Relaxed point defects in Bi12NbO20 (I23)

Each is one defect in a periodic cell, named by the atoms that it adds and removes. Nearby atoms may have rearranged, and its site needn't be the most stable one. Unless it was free, the lattice is the bulk crystal's, which may come from another functional.

One interstitial O atom (Bi24Nb2O41), relaxed in r2SCAN+rVV10 with the lattice free:
67
Lattice="-10.2559 -0.0863 0.0863 -0.0863 -10.2559 0.0863 -0.0863 -0.0863 10.2559" pbc="T T T"
O -6.519 -2.7 0.141
Nb -0.094 -0.082 0.06
Bi -1.855 -3.363 0.23
Bi -8.547 -7.085 0.291
O -1.238 -9.249 1.206
O -9.261 -1.229 1.203
O -7.879 -5.31 1.402
O -2.606 -5.067 1.401
Bi -5.006 -6.997 1.826
Bi -3.375 -0.253 1.821
Bi -5.379 -3.393 1.921
Bi -7.064 -10.097 1.984
O -2.001 -1.989 1.967
O -8.4 -8.33 2.082
O -5.344 -8.909 2.642
O -5.079 -1.423 2.571
O -0.176 -6.507 2.678
O -10.238 -3.858 2.709
O -3.183 -7.204 3.142
O -7.216 -3.164 3.148
Bi -0.265 -1.843 3.34
Bi -1.956 -5.367 3.371
Bi -8.473 -4.991 3.376
Bi -10.114 -8.508 3.512
O -6.108 -5.936 3.703
O -2.744 -10.226 3.835
O -7.849 -10.34 3.883
O -4.043 -4.03 4.008
Bi -3.41 -8.461 4.969
O -1.435 -2.593 5.045
Bi -7.009 -1.849 4.971
Nb -5.179 -5.167 5.144
O -8.971 -7.716 5.21
O -1.436 -7.867 5.287
O -8.921 -2.665 5.309
Bi -3.405 -1.943 5.345
Bi -7.074 -8.516 5.688
O -3.738 -6.095 5.913
O -5.948 -3.725 6.073
O -6.354 -6.342 6.319
O -2.712 -0.164 6.485
O -7.881 -10.368 6.641
Bi -8.528 -5.71 7.039
Bi -1.861 -4.994 6.975
Bi -10.109 -2.006 7.029
Bi -0.326 -8.535 7.063
O -3.177 -3.171 7.181
O -5.245 -8.959 7.694
O -7.767 -7.755 7.732
O -0.097 -3.819 7.728
O -0.124 -6.577 7.76
O -5.322 -1.424 7.844
O -2.117 -8.388 8.307
Bi -5.004 -3.398 8.438
O -8.342 -2.104 8.366
Bi -3.546 -10.102 8.486
Bi -5.722 -7.062 8.494
Bi -7.097 -0.314 8.512
O -2.677 -5.332 8.886
O -7.728 -5.232 8.936
O -1.241 -1.226 9.227
O -9.454 -9.442 9.419
Bi -2.019 -7.052 10.074
Bi -8.52 -3.534 10.079
O -3.87 -2.732 10.203
O -6.675 -7.868 10.345
O -3.918 -7.837 10.318
